Relaxed structures: In0.1875Ga0.8125As0.0625Sb0.9375/Al0.6875Ga0.3125Sb on GaSb(001)

Each layer is strained to the substrate's lattice, and an alloy is one quasirandom cell.

A superlattice of the two layers (Al18AsGa26In4Sb47), relaxed in r2SCAN:
96
Lattice="8.6394 0 0 0 8.6394 0 0 0 37.1782" pbc="T T T"
Ga 4.323 4.321 0.741
Ga 8.636 4.321 0.781
In 0.017 8.633 0.803
Ga 4.314 8.633 0.817
Sb 2.183 4.326 2.284
Sb 6.456 4.32 2.298
Sb 6.401 8.634 2.418
Sb 2.248 8.623 2.459
Ga 2.195 2.22 3.873
Ga 6.444 2.192 3.877
Ga 2.197 6.407 3.923
Ga 6.446 6.441 3.888
Sb 0.002 2.259 5.341
Sb 4.316 2.191 5.448
Sb 8.623 6.364 5.385
Sb 4.34 6.44 5.49
In 0.03 0.011 6.956
Ga 4.305 0.015 6.957
Ga 4.402 4.294 7.038
Ga 8.567 4.288 7.026
As 6.472 4.23 8.418
Sb 6.394 0.097 8.53
Sb 2.179 4.317 8.51
Sb 2.255 8.638 8.622
Ga 6.444 2.302 9.986
In 6.445 6.354 9.992
Ga 2.196 2.201 10.092
Ga 2.204 6.438 10.095
Sb 8.615 2.277 11.515
Sb 4.344 2.217 11.636
Sb 0.068 6.378 11.605
Sb 4.263 6.454 11.727
Ga 4.326 0.037 13.176
In 8.623 0.033 13.157
Ga 0.016 4.302 13.203
Ga 4.305 4.31 13.25
Sb 6.487 4.321 14.742
Sb 2.238 0.027 14.786
Sb 6.391 0.007 14.803
Sb 2.152 4.298 14.773
Ga 2.175 2.165 16.326
Ga 6.458 2.178 16.301
Ga 2.176 6.479 16.281
Ga 6.459 6.467 16.296
Sb 8.631 2.155 17.821
Sb 0.001 6.489 17.803
Sb 4.314 6.47 17.845
Sb 4.323 2.174 17.862
Al 4.316 4.326 19.41
Al 8.638 4.326 19.356
Ga 4.32 8.638 19.369
Al 8.636 8.637 19.37
Sb 2.167 -0.001 20.917
Sb 2.144 4.322 20.931
Sb 6.49 4.323 20.928
Sb 6.469 8.637 20.92
Al 2.161 2.159 22.475
Al 6.475 2.16 22.474
Al 2.16 6.482 22.477
Al 6.475 6.48 22.475
Sb 4.318 2.167 24.032
Sb 8.637 2.156 24.023
Sb 4.32 6.47 24.03
Sb 8.635 6.483 24.02
Ga 4.32 4.321 25.58
Al 8.637 4.322 25.569
Al 4.319 8.636 25.575
Al 8.636 8.636 25.573
Sb 2.165 4.325 27.115
Sb 6.472 4.319 27.121
Sb 2.156 8.631 27.114
Sb 6.479 8.638 27.12
Al 2.158 2.154 28.655
Ga 6.474 2.155 28.653
Ga 2.16 6.481 28.653
Ga 6.475 6.482 28.652
Sb 4.325 2.143 30.191
Sb 8.628 2.162 30.194
Sb 4.319 6.492 30.185
Sb 8.636 6.474 30.187
Al 4.324 4.318 31.71
Al 8.633 4.319 31.748
Ga 4.322 8.636 31.739
Al 8.634 8.636 31.736
Sb 2.181 4.316 33.268
Sb 6.456 4.319 33.282
Sb 2.164 8.638 33.285
Sb 6.473 8.636 33.291
Al 2.181 2.167 34.832
Al 6.459 2.163 34.84
Al 2.181 6.467 34.828
Al 6.458 6.472 34.838
Sb 0.004 2.237 36.343
Sb 0.003 6.396 36.336
Sb 4.316 2.139 36.423
Sb 4.317 6.496 36.416
